Relaxed crystal structures

Cd4SeS3 (P-43m), relaxed in r2SCAN+rVV10:
{"group": "P-43m", "cell": {"a": 5.911}, "sites": [["Cd", "4e", 0.256, 0.256, 0.256], ["Se", "1a", 0, 0, 0], ["S", "3c", 0, 0.5, 0.5]]}

Hg4SeS3 (P-43m), relaxed in r2SCAN+rVV10:
{"group": "P-43m", "cell": {"a": 5.958}, "sites": [["Hg", "4e", 0.2562, 0.2562, 0.2562], ["Se", "1a", 0, 0, 0], ["S", "3c", 0, 0.5, 0.5]]}

Hg4SeS3 (P-43m), relaxed in r2SCAN:
{"group": "P-43m", "cell": {"a": 5.99}, "sites": [["Hg", "4e", 0.256, 0.256, 0.256], ["Se", "1a", 0, 0, 0], ["S", "3c", 0, 0.5, 0.5]]}

Zn4TeS3 (P-43m), relaxed in r2SCAN+rVV10:
{"group": "P-43m", "cell": {"a": 5.553}, "sites": [["Zn", "4e", 0.2652, 0.2652, 0.2652], ["Te", "1a", 0, 0, 0], ["S", "3c", 0, 0.5, 0.5]]}
